Relaxed point defects in MgF2 (Pbcn)

Each is one defect in a periodic cell, named by the atoms that it adds and removes. Nearby atoms may have rearranged, and its site needn't be the most stable one. Unless it was free, the lattice is the bulk crystal's, which may come from another functional.

O in place of one F atom (F63Mg32O, charge +3), loosely relaxed in r2SCAN:
96
Lattice="9.1637 -5.5541 0 9.1637 5.5541 0 0 -5.5541 10.0897" pbc="T T T"
F 5.77 2.011 0.318
F 5.89 -3.401 0.41
F 10.531 -3.298 0.362
F 5.575 -0.638 0.395
F 10.244 -0.617 0.439
F 10.387 2.193 0.406
F 14.859 -0.664 0.457
F 0.85 -0.477 0.596
Mg 9.023 -4.243 0.804
Mg 2.263 -1.845 1.196
Mg 6.86 -1.806 1.192
Mg 11.548 -1.819 1.239
Mg 4.504 0.841 1.225
Mg 9.171 0.891 1.241
Mg 13.804 0.891 1.222
Mg 6.702 3.412 1.172
F 12.58 2.196 2.013
F 7.932 -3.374 2.126
F 12.52 -3.375 2.114
F 8.118 -0.612 2.1
F 12.734 -0.565 2.148
F 3.376 -0.547 2.136
F 7.922 2.187 2.151
F 8.056 -5.924 2.385
F 5.737 -1.996 2.825
F 5.696 -4.848 2.919
F 1.288 -2.216 2.869
F 10.426 -2.187 2.927
F 14.977 -2.125 2.903
F 5.554 0.675 2.899
F 10.244 0.652 2.928
O 8.97 -5.562 3.39
Mg 11.642 1.799 3.647
Mg 6.685 -3.38 3.684
Mg 4.507 -0.8 3.761
Mg 9.187 -0.849 3.768
Mg 13.829 -0.813 3.787
Mg 6.771 1.855 3.807
Mg 11.663 -3.428 3.851
Mg 9.523 -7.516 4.431
F 8.122 -4.957 4.395
F 12.649 -4.879 4.639
F 3.295 -2.131 4.587
F 7.909 -2.126 4.581
F 8.143 0.703 4.628
F 12.784 0.663 4.633
F 16.903 -2.13 4.651
F 12.576 -2.009 4.704
F 5.726 -6.13 5.439
F 1.201 -3.357 5.391
F 5.849 -3.405 5.423
F 10.413 -3.438 5.384
F 5.612 -0.636 5.408
F 10.295 -6.188 5.523
F 14.924 -3.398 5.479
F 10.224 -0.626 5.46
Mg 4.639 -4.697 6.308
Mg 13.737 -4.679 6.321
Mg 6.873 -1.888 6.293
Mg 11.639 -7.459 6.378
Mg 6.801 -7.446 6.369
Mg 11.457 -1.864 6.357
Mg 9.152 0.811 6.36
Mg 9.363 -4.651 6.487
F 8.207 -6.205 7.089
F 7.957 -3.469 7.073
F 3.393 -3.441 7.118
F 12.482 -3.409 7.142
F 17.091 -3.395 7.122
F 8.133 -0.685 7.149
F 12.712 -0.615 7.14
F 12.758 -6.173 7.176
F 10.459 -7.713 7.936
F 14.82 -4.929 7.944
F 5.832 -7.668 8.032
F 5.666 -4.958 7.952
F 5.869 -2.163 7.97
F 10.38 -2.171 7.993
F 10.315 -4.963 8.088
F 1.024 -4.909 8.057
Mg 9.228 -6.476 8.848
Mg 4.558 -6.401 8.812
Mg 13.826 -6.419 8.829
Mg 6.902 -3.711 8.763
Mg 2.372 -3.632 8.788
Mg 15.977 -3.646 8.765
Mg 11.517 -3.645 8.868
Mg 9.135 -0.933 8.852
F 17.124 -4.999 9.559
F 8.064 -7.851 9.728
F 12.59 -7.674 9.655
F 8.113 -4.988 9.653
F 3.477 -4.945 9.662
F 12.769 -4.911 9.674
F 7.914 -2.209 9.722
F 12.473 -2.089 9.652

O in place of one F atom (F63Mg32O, charge +2, atomic moments summing to 0.9 μB), loosely relaxed in r2SCAN:
96
Lattice="9.1637 -5.5541 0 9.1637 5.5541 0 0 -5.5541 10.0897" pbc="T T T"
F 10.309 1.985 0.315
F 5.902 2.214 0.35
F 5.81 -3.401 0.424
F 0.974 -0.655 0.409
F 10.166 -0.716 0.41
F 14.802 -0.63 0.435
F 10.429 -3.501 0.51
F 5.484 -0.649 0.55
Mg 8.983 -4.677 1.069
Mg 11.201 3.43 1.128
Mg 16.069 -1.881 1.237
Mg 13.732 0.884 1.246
Mg 4.704 1.07 1.177
Mg 6.847 -1.91 1.258
Mg 11.466 -1.871 1.274
Mg 9.095 0.779 1.254
F 7.949 -3.427 2.095
F 12.589 -3.363 2.142
F 8.08 -0.677 2.136
F 12.697 -0.604 2.14
F 17.346 -0.62 2.107
F 7.89 2.109 2.109
F 12.464 2.223 2.068
F 2.689 -0.264 2.351
O 10.788 -5.109 2.891
F 5.673 -4.876 2.903
F 1.155 -2.195 2.896
F 14.999 -2.132 2.924
F 5.506 0.59 2.913
F 10.217 0.608 2.903
F 10.458 -2.204 2.984
F 5.809 -2.131 2.951
Mg 9.016 -6.636 3.82
Mg 6.904 -3.642 3.782
Mg 9.181 -0.879 3.798
Mg 13.824 -0.777 3.784
Mg 6.819 1.861 3.79
Mg 11.454 1.872 3.775
Mg 11.729 -3.421 3.924
Mg 4.753 -0.908 3.995
F 8.282 -4.905 4.473
F 7.945 -2.154 4.621
F 3.32 -2.076 4.562
F 8.104 0.63 4.605
F 12.752 0.71 4.631
F 12.776 -4.904 4.655
F 17.001 -2.223 4.672
F 12.615 -1.982 4.736
F 10.262 -6.203 5.31
F 1.233 -3.384 5.432
F 10.501 -3.406 5.438
F 5.698 -6.133 5.465
F 5.849 -3.395 5.45
F 14.932 -3.423 5.461
F 10.239 -0.613 5.453
F 5.719 -0.605 5.575
Mg 9.215 -4.674 6.247
Mg 6.815 -7.481 6.336
Mg 11.478 -7.48 6.312
Mg 4.617 -4.666 6.338
Mg 6.931 -1.931 6.326
Mg 9.151 0.891 6.292
Mg 13.763 -4.676 6.39
Mg 11.467 -1.831 6.369
F 8.159 -6.217 7.051
F 7.965 -3.451 7.107
F 12.515 -3.389 7.149
F 17.051 -3.416 7.148
F 8.146 -0.646 7.105
F 12.701 -6.205 7.151
F 3.355 -3.408 7.156
F 12.704 -0.59 7.201
F 10.221 -4.967 7.917
F 5.792 -7.662 8.016
F 10.407 -7.71 7.979
F 1.048 -4.907 7.988
F 14.771 -4.91 8.034
F 10.401 -2.166 7.985
F 5.862 -2.138 7.981
F 5.624 -4.906 8.05
Mg 13.761 -6.45 8.843
Mg 9.145 -6.447 8.79
Mg 11.45 -3.715 8.768
Mg 2.295 -3.65 8.824
Mg 6.934 -3.637 8.783
Mg 15.988 -3.626 8.811
Mg 9.153 -0.883 8.751
Mg 4.541 -6.419 8.874
F 17.203 -4.95 9.562
F 7.908 -7.712 9.676
F 12.51 -7.722 9.706
F 8.069 -4.976 9.651
F 12.674 -4.937 9.68
F 7.976 -2.141 9.666
F 12.42 -2.136 9.702
F 3.498 -4.908 9.778

O in place of one F atom (F127Mg64O, charge -1), relaxed in r2SCAN:
192
Lattice="-9.1637 0 -10.0897 -9.1637 0 10.0897 -9.1637 11.1081 0" pbc="T T T"
Mg -11.458 3.641 -8.823
Mg -13.757 6.431 -8.824
Mg -16.088 9.267 -8.764
Mg -9.088 0.846 -8.739
F -10.438 2.148 -8.002
F -14.794 4.904 -7.979
F -14.992 7.681 -7.975
F -19.457 10.437 -8.001
O -8.053 0.543 -7.185
F -12.509 3.416 -7.145
F -12.698 6.199 -7.148
F -17.138 8.843 -7.138
Mg -11.427 1.887 -6.315
Mg -13.737 4.679 -6.305
Mg -16.04 7.44 -6.302
Mg -18.264 10.302 -6.349
F -14.987 3.415 -5.461
F -10.406 3.422 -5.46
F -14.788 6.179 -5.453
F -10.212 6.194 -5.452
F -19.562 8.974 -5.472
F -14.987 8.957 -5.456
F -10.283 0.614 -5.394
F -5.587 0.641 -5.437
F -12.513 2.136 -4.632
F -7.929 2.138 -4.589
F -17.28 4.895 -4.624
F -12.692 4.905 -4.625
F -17.061 7.646 -4.604
F -12.498 7.674 -4.627
F -21.878 10.45 -4.623
F -17.307 10.417 -4.55
Mg -9.161 0.849 -3.794
Mg -13.741 0.859 -3.782
Mg -4.576 0.866 -3.778
Mg -16.034 3.635 -3.783
Mg -11.446 3.629 -3.786
Mg -6.866 3.62 -3.803
Mg -18.325 6.411 -3.777
Mg -13.741 6.413 -3.78
Mg -9.156 6.415 -3.778
Mg -20.598 9.208 -3.797
Mg -16.036 9.184 -3.779
Mg -11.454 9.185 -3.782
F -14.986 2.128 -2.941
F -10.403 2.131 -2.928
F -5.809 2.13 -2.918
F -19.378 4.909 -2.931
F -14.79 4.903 -2.939
F -10.21 4.907 -2.932
F -19.563 7.686 -2.936
F -14.976 7.679 -2.926
F -10.406 7.678 -2.938
F -23.963 10.461 -2.931
F -19.396 10.467 -2.897
F -14.789 10.454 -2.931
F -12.696 0.642 -2.108
F -8.116 0.644 -2.089
F -3.525 0.638 -2.098
F -17.086 3.421 -2.119
F -12.499 3.414 -2.105
F -7.911 3.429 -2.1
F -17.271 6.188 -2.1
F -12.69 6.186 -2.106
F -8.115 6.207 -2.095
F -21.665 8.972 -2.109
F -17.082 8.961 -2.087
F -12.51 8.962 -2.112
Mg -16.043 1.903 -1.258
Mg -11.449 1.899 -1.259
Mg -6.874 1.912 -1.26
Mg -18.32 4.679 -1.253
Mg -13.742 4.68 -1.258
Mg -9.156 4.687 -1.256
Mg -20.616 7.467 -1.262
Mg -16.033 7.457 -1.255
Mg -11.454 7.455 -1.259
Mg -22.913 10.238 -1.25
Mg -18.323 10.239 -1.255
Mg -13.747 10.236 -1.262
F -14.784 0.649 -0.419
F -10.206 0.642 -0.402
F -5.637 0.639 -0.413
F -1.041 0.653 -0.403
F -19.586 3.442 -0.419
F -14.983 3.424 -0.428
F -10.398 3.416 -0.413
F -5.824 3.42 -0.405
F -19.372 6.201 -0.415
F -14.787 6.196 -0.415
F -10.212 6.189 -0.41
F -5.633 6.2 -0.416
F -24.157 8.983 -0.393
F -19.563 8.969 -0.407
F -14.986 8.969 -0.409
F -10.424 8.963 -0.432
F -26.448 10.437 0.34
F -12.49 2.131 0.417
F -7.923 2.132 0.421
F -3.362 2.142 0.409
F -17.096 2.171 0.373
F -21.866 4.917 0.421
F -17.272 4.921 0.419
F -12.69 4.906 0.417
F -8.109 4.907 0.421
F -21.665 7.688 0.417
F -17.083 7.686 0.421
F -12.518 7.678 0.407
F -7.93 7.686 0.43
F -21.828 10.477 0.396
F -17.274 10.46 0.424
F -12.716 10.454 0.413
Mg -13.746 0.866 1.27
Mg -9.16 0.862 1.267
Mg -4.579 0.864 1.262
Mg -16.035 3.62 1.271
Mg -11.45 3.637 1.263
Mg -6.873 3.64 1.268
Mg -18.327 6.417 1.266
Mg -13.743 6.413 1.271
Mg -9.155 6.42 1.274
Mg -20.623 9.201 1.267
Mg -16.034 9.193 1.265
Mg -11.467 9.183 1.257
F -10.396 2.13 2.114
F -5.826 2.129 2.11
F -14.923 2.179 2.093
F -19.388 4.926 2.112
F -14.795 4.925 2.102
F -10.207 4.897 2.11
F -19.567 7.69 2.109
F -14.989 7.686 2.111
F -10.435 7.651 2.093
F -23.862 10.415 2.082
F -19.369 10.459 2.111
F -14.803 10.464 2.112
F -12.669 0.635 2.941
F -8.109 0.635 2.941
F -3.555 0.646 2.945
F -12.485 3.424 2.945
F -7.923 3.402 2.942
F -17.064 3.474 2.94
F -8.101 6.143 2.944
F -17.289 6.217 2.946
F -17.084 8.974 2.941
F -12.531 8.951 2.937
F -12.699 6.186 2.951
F -21.65 8.97 2.954
Mg -16.11 1.804 3.736
Mg -11.456 1.909 3.789
Mg -6.868 1.901 3.786
Mg -18.319 4.68 3.786
Mg -13.766 4.661 3.785
Mg -9.165 4.672 3.789
Mg -20.612 7.458 3.786
Mg -16.036 7.462 3.788
Mg -11.447 7.47 3.786
Mg -22.915 10.243 3.793
Mg -18.326 10.236 3.787
Mg -13.744 10.235 3.785
F -10.209 0.64 4.628
F -5.638 0.634 4.636
F -14.989 3.395 4.627
F -10.4 3.411 4.642
F -14.8 6.193 4.634
F -10.209 6.188 4.633
F -19.559 8.966 4.636
F -14.99 8.969 4.636
F -12.488 2.13 5.472
F -7.921 2.129 5.456
F -17.274 4.917 5.471
F -12.7 4.903 5.465
F -17.086 7.688 5.463
F -12.497 7.683 5.468
F -21.846 10.453 5.471
F -17.279 10.462 5.458
Mg -9.166 0.867 6.305
Mg -11.457 3.641 6.317
Mg -13.748 6.418 6.307
Mg -16.04 9.197 6.314
F -19.386 10.465 7.143
F -10.401 2.134 7.159
F -14.794 4.904 7.151
F -14.989 7.688 7.164
F -8.115 0.644 7.96
F -12.506 3.417 7.99
F -12.696 6.195 7.986
F -17.1 8.974 7.974
Mg -11.441 1.906 8.847
Mg -13.75 4.684 8.832
Mg -18.349 10.254 8.828
Mg -16.045 7.49 8.856

O in place of one F atom (F127Mg64O, charge +1), relaxed in r2SCAN:
192
Lattice="-9.1637 0 -10.0897 -9.1637 0 10.0897 -9.1637 11.1081 0" pbc="T T T"
Mg -9.183 0.841 -8.903
Mg -16.25 9.052 -8.893
Mg -11.448 3.648 -8.828
Mg -13.764 6.432 -8.822
F -10.357 2.11 -7.988
F -14.812 4.933 -7.975
F -15.008 7.774 -7.994
F -19.331 10.457 -7.967
O -7.762 0.446 -7.241
F -12.484 3.414 -7.151
F -12.714 6.207 -7.151
F -17.179 8.839 -7.169
Mg -11.433 1.899 -6.318
Mg -13.745 4.672 -6.312
Mg -16.045 7.423 -6.296
Mg -18.329 10.13 -6.275
F -10.063 0.666 -5.574
F -14.987 3.416 -5.457
F -10.39 3.407 -5.471
F -14.792 6.193 -5.455
F -10.217 6.187 -5.462
F -15.012 9.005 -5.491
F -5.577 0.645 -5.411
F -19.593 8.95 -5.427
F -12.474 2.109 -4.635
F -7.872 2.123 -4.63
F -17.28 4.915 -4.616
F -12.694 4.911 -4.64
F -17.085 7.686 -4.625
F -12.529 7.706 -4.629
F -17.269 10.429 -4.621
F -21.853 10.47 -4.616
Mg -13.741 0.866 -3.773
Mg -9.127 0.854 -3.797
Mg -16.041 3.641 -3.782
Mg -11.446 3.646 -3.805
Mg -18.339 6.426 -3.77
Mg -13.747 6.407 -3.773
Mg -9.162 6.411 -3.793
Mg -20.643 9.191 -3.753
Mg -16.032 9.186 -3.757
Mg -11.434 9.162 -3.751
Mg -4.565 0.902 -3.708
Mg -6.869 3.665 -3.749
F -10.381 2.124 -2.976
F -19.382 10.476 -2.953
F -14.989 2.13 -2.932
F -5.819 2.154 -2.905
F -19.383 4.916 -2.93
F -14.793 4.9 -2.937
F -10.209 4.902 -2.949
F -19.585 7.694 -2.914
F -14.988 7.683 -2.935
F -10.407 7.665 -2.93
F -23.968 10.469 -2.92
F -14.785 10.465 -2.928
F -12.717 0.637 -2.06
F -8.115 0.636 -2.102
F -3.534 0.649 -2.061
F -17.088 3.422 -2.1
F -12.487 3.416 -2.128
F -7.925 3.407 -2.099
F -17.284 6.2 -2.1
F -12.697 6.186 -2.108
F -8.113 6.169 -2.126
F -21.695 8.985 -2.072
F -17.091 8.968 -2.096
F -12.504 8.962 -2.091
Mg -16.056 1.912 -1.274
Mg -11.413 1.916 -1.31
Mg -18.333 4.695 -1.26
Mg -13.74 4.675 -1.265
Mg -9.163 4.68 -1.269
Mg -18.337 10.236 -1.26
Mg -6.878 1.903 -1.237
Mg -11.466 7.445 -1.248
Mg -20.634 7.464 -1.24
Mg -16.039 7.458 -1.248
Mg -22.957 10.237 -1.232
Mg -13.743 10.23 -1.237
F -14.835 0.649 -0.357
F -10.232 0.633 -0.414
F -5.633 0.636 -0.401
F -1.072 0.627 -0.447
F -19.56 3.417 -0.409
F -14.98 3.401 -0.405
F -10.384 3.408 -0.427
F -5.828 3.421 -0.401
F -19.385 6.203 -0.402
F -14.799 6.182 -0.416
F -10.238 6.162 -0.413
F -5.64 6.208 -0.408
F -24.225 8.987 -0.374
F -19.612 9.001 -0.399
F -14.992 8.968 -0.406
F -10.416 8.958 -0.416
F -12.46 2.197 0.35
F -17.079 2.118 0.421
F -7.924 2.12 0.432
F -3.33 2.139 0.432
F -21.865 4.921 0.432
F -17.287 4.915 0.419
F -12.695 4.915 0.415
F -8.134 4.88 0.421
F -7.99 7.588 0.353
F -21.697 7.709 0.43
F -17.094 7.689 0.424
F -12.51 7.69 0.423
F -26.509 10.411 0.361
F -17.298 10.457 0.423
F -12.692 10.462 0.436
F -22.028 10.455 0.551
Mg -13.689 1.05 1.191
Mg -11.431 3.664 1.248
Mg -9.17 0.859 1.265
Mg -4.581 0.87 1.27
Mg -6.878 3.637 1.274
Mg -16.049 3.664 1.26
Mg -18.337 6.431 1.273
Mg -13.755 6.427 1.257
Mg -9.207 6.363 1.271
Mg -20.652 9.205 1.28
Mg -16.04 9.204 1.269
Mg -11.455 9.191 1.27
F -10.44 2.113 2.102
F -5.817 2.14 2.12
F -14.933 2.198 2.121
F -19.372 4.906 2.114
F -14.8 4.919 2.116
F -10.221 4.89 2.137
F -19.601 7.696 2.115
F -14.99 7.692 2.109
F -10.417 7.669 2.113
F -19.414 10.47 2.118
F -14.797 10.472 2.118
F -24.884 10.837 2.322
F -12.828 0.608 2.915
F -8.128 0.635 2.941
F -3.517 0.637 2.943
F -12.516 3.405 2.919
F -7.93 3.404 2.948
F -17.275 6.186 2.94
F -12.694 6.195 2.929
F -8.111 6.158 2.931
F -17.099 8.967 2.938
F -12.495 8.975 2.95
F -17.071 3.377 2.957
F -21.725 8.992 2.962
Mg -11.477 1.908 3.781
Mg -6.874 1.897 3.787
Mg -15.92 1.987 3.843
Mg -18.318 4.679 3.782
Mg -13.724 4.713 3.785
Mg -9.162 4.667 3.809
Mg -20.626 7.449 3.794
Mg -16.037 7.465 3.785
Mg -11.47 7.452 3.797
Mg -18.335 10.232 3.784
Mg -13.745 10.242 3.79
Mg -22.812 10.231 3.975
F -10.236 0.64 4.615
F -5.625 0.643 4.64
F -10.42 3.406 4.628
F -14.787 6.207 4.632
F -10.212 6.194 4.636
F -19.589 8.967 4.63
F -14.992 8.981 4.628
F -14.945 3.461 4.675
F -12.51 2.138 5.462
F -7.927 2.137 5.46
F -17.273 4.902 5.457
F -12.687 4.922 5.466
F -17.09 7.686 5.459
F -12.514 7.69 5.475
F -17.29 10.469 5.456
F -21.797 10.499 5.565
Mg -9.175 0.877 6.293
Mg -11.453 3.65 6.31
Mg -13.746 6.422 6.313
Mg -16.041 9.205 6.295
F -19.382 10.462 7.129
F -10.414 2.135 7.151
F -14.798 4.93 7.175
F -14.983 7.7 7.151
F -8.129 0.635 7.977
F -12.507 3.425 7.988
F -12.703 6.2 7.997
F -17.101 8.953 7.964
Mg -11.458 1.927 8.834
Mg -13.747 4.687 8.847
Mg -16.045 7.434 8.788
Mg -18.364 10.217 8.778

O in place of one F atom (F127Mg64O, atomic moments summing to 0.8 μB), relaxed in r2SCAN:
192
Lattice="-9.1637 0 -10.0897 -9.1637 0 10.0897 -9.1637 11.1081 0" pbc="T T T"
Mg -9.183 0.864 -8.852
Mg -11.453 3.648 -8.83
Mg -13.743 6.422 -8.828
Mg -16.04 9.191 -8.836
F -10.405 2.138 -7.985
F -14.796 4.915 -7.983
F -14.981 7.695 -7.985
F -19.405 10.453 -7.993
F -12.505 3.422 -7.155
F -12.695 6.2 -7.152
F -17.087 8.963 -7.16
O -8.109 0.657 -7.13
Mg -11.455 1.915 -6.311
Mg -13.744 4.688 -6.307
Mg -16.034 7.462 -6.308
Mg -18.337 10.214 -6.307
F -10.187 0.661 -5.485
F -14.986 3.421 -5.462
F -10.405 3.425 -5.464
F -14.793 6.197 -5.461
F -10.214 6.203 -5.458
F -19.579 8.969 -5.455
F -14.99 8.977 -5.461
F -5.613 0.658 -5.449
F -12.5 2.134 -4.632
F -7.911 2.147 -4.618
F -17.279 4.912 -4.631
F -12.696 4.912 -4.63
F -17.084 7.683 -4.632
F -12.508 7.689 -4.629
F -17.297 10.44 -4.605
F -21.856 10.469 -4.63
Mg -13.745 0.87 -3.785
Mg -9.151 0.865 -3.788
Mg -4.576 0.869 -3.776
Mg -16.038 3.645 -3.787
Mg -11.451 3.645 -3.786
Mg -6.874 3.654 -3.772
Mg -18.328 6.422 -3.784
Mg -13.746 6.419 -3.782
Mg -9.163 6.425 -3.783
Mg -20.623 9.197 -3.779
Mg -16.038 9.196 -3.779
Mg -11.456 9.197 -3.784
F -14.988 2.136 -2.94
F -10.402 2.133 -2.945
F -5.817 2.141 -2.931
F -19.378 4.914 -2.937
F -14.795 4.91 -2.939
F -10.213 4.913 -2.939
F -19.569 7.69 -2.936
F -14.988 7.688 -2.937
F -10.406 7.689 -2.939
F -23.959 10.469 -2.939
F -19.39 10.474 -2.937
F -14.794 10.465 -2.936
F -12.697 0.646 -2.106
F -8.112 0.646 -2.104
F -3.53 0.643 -2.104
F -17.088 3.422 -2.113
F -12.501 3.418 -2.11
F -7.921 3.424 -2.1
F -17.277 6.198 -2.108
F -12.695 6.194 -2.109
F -8.114 6.199 -2.107
F -21.671 8.976 -2.103
F -17.087 8.97 -2.102
F -12.507 8.972 -2.108
Mg -16.04 1.914 -1.264
Mg -11.45 1.911 -1.265
Mg -6.873 1.912 -1.26
Mg -18.325 4.689 -1.261
Mg -13.745 4.685 -1.263
Mg -9.165 4.689 -1.261
Mg -20.617 7.467 -1.259
Mg -16.038 7.463 -1.258
Mg -11.456 7.461 -1.264
Mg -22.911 10.245 -1.263
Mg -18.328 10.245 -1.266
Mg -13.747 10.241 -1.261
F -14.799 0.644 -0.416
F -10.216 0.642 -0.414
F -5.632 0.644 -0.415
F -1.057 0.639 -0.431
F -19.569 3.422 -0.416
F -14.986 3.42 -0.418
F -10.404 3.421 -0.417
F -5.821 3.422 -0.413
F -19.377 6.199 -0.414
F -14.796 6.195 -0.418
F -10.215 6.196 -0.415
F -5.63 6.2 -0.414
F -24.15 8.975 -0.415
F -19.571 8.979 -0.415
F -14.987 8.973 -0.415
F -10.408 8.968 -0.418
F -17.094 2.143 0.401
F -12.502 2.134 0.41
F -7.923 2.137 0.417
F -3.339 2.136 0.416
F -21.858 4.914 0.416
F -17.278 4.917 0.415
F -12.696 4.91 0.414
F -8.114 4.913 0.415
F -21.67 7.693 0.417
F -17.089 7.69 0.417
F -12.508 7.686 0.411
F -7.922 7.684 0.412
F -26.444 10.461 0.412
F -21.876 10.462 0.426
F -17.28 10.467 0.414
F -12.702 10.463 0.414
Mg -13.748 0.878 1.259
Mg -9.164 0.868 1.26
Mg -4.581 0.867 1.261
Mg -16.041 3.645 1.26
Mg -11.456 3.643 1.26
Mg -6.873 3.646 1.262
Mg -18.329 6.424 1.263
Mg -13.75 6.419 1.258
Mg -9.166 6.42 1.262
Mg -20.619 9.202 1.262
Mg -16.038 9.2 1.26
Mg -11.465 9.191 1.259
F -10.406 2.134 2.106
F -5.822 2.137 2.107
F -14.966 2.158 2.107
F -19.376 4.913 2.108
F -14.796 4.916 2.107
F -10.214 4.91 2.106
F -19.573 7.692 2.109
F -14.988 7.691 2.105
F -10.41 7.684 2.109
F -23.997 10.492 2.119
F -19.379 10.469 2.107
F -14.798 10.468 2.108
F -12.698 0.642 2.933
F -8.114 0.645 2.937
F -3.534 0.647 2.939
F -12.502 3.423 2.939
F -7.922 3.421 2.938
F -17.281 6.208 2.94
F -12.694 6.2 2.932
F -8.112 6.196 2.936
F -21.677 8.98 2.937
F -17.086 8.978 2.937
F -12.514 8.967 2.938
F -17.07 3.447 2.951
Mg -11.456 1.911 3.783
Mg -6.872 1.911 3.783
Mg -15.991 1.953 3.804
Mg -18.326 4.697 3.786
Mg -13.739 4.699 3.781
Mg -9.164 4.688 3.783
Mg -20.621 7.469 3.785
Mg -16.035 7.469 3.783
Mg -11.46 7.464 3.787
Mg -18.328 10.244 3.783
Mg -13.745 10.244 3.782
Mg -22.914 10.251 3.791
F -10.214 0.644 4.629
F -5.631 0.645 4.629
F -10.403 3.42 4.629
F -14.791 6.205 4.63
F -10.214 6.198 4.628
F -19.571 8.978 4.628
F -14.986 8.978 4.63
F -14.968 3.444 4.652
F -12.502 2.138 5.463
F -7.922 2.134 5.459
F -17.276 4.919 5.464
F -12.691 4.92 5.461
F -17.087 7.694 5.46
F -12.509 7.69 5.464
F -21.856 10.466 5.464
F -17.278 10.469 5.459
Mg -9.165 0.868 6.307
Mg -11.453 3.648 6.305
Mg -13.746 6.423 6.31
Mg -16.037 9.202 6.305
F -19.379 10.464 7.147
F -10.405 2.138 7.152
F -14.797 4.919 7.159
F -14.986 7.694 7.152
F -8.113 0.64 7.982
F -12.504 3.423 7.982
F -12.694 6.201 7.986
F -17.085 8.974 7.982
Mg -11.456 1.915 8.827
Mg -13.744 4.691 8.83
Mg -16.035 7.463 8.825
Mg -18.333 10.237 8.823
